Relaxed crystal structures

Cd2CrO4 (Fd-3m), relaxed in r2SCAN+U:
{"group": "Fd-3m", "origin": 2, "cell": {"a": 8.907}, "sites": [["Cr", "8a", 0.125, 0.125, 0.125], ["Cd", "16d", 0.5, 0.5, 0.5], ["O", "32e", 0.2415, 0.2415, 0.2415]]}

Cr2RhO4 (Fd-3m), relaxed in r2SCAN+U:
{"group": "Fd-3m", "origin": 2, "cell": {"a": 8.529}, "sites": [["Rh", "8a", 0.125, 0.125, 0.125], ["Cr", "16d", 0.5, 0.5, 0.5], ["O", "32e", 0.2673, 0.2673, 0.2673]]}

CrRh2O4 (I41/amd), relaxed in r2SCAN+U:
{"group": "I4_1/amd", "origin": 2, "cell": {"a": 6.331, "c": 7.703}, "sites": [["Cr", "4a", 0, 0.75, 0.125], ["Rh", "8d", 0, 0, 0.5], ["O", "16h", 0, 0.0418, 0.235]]}
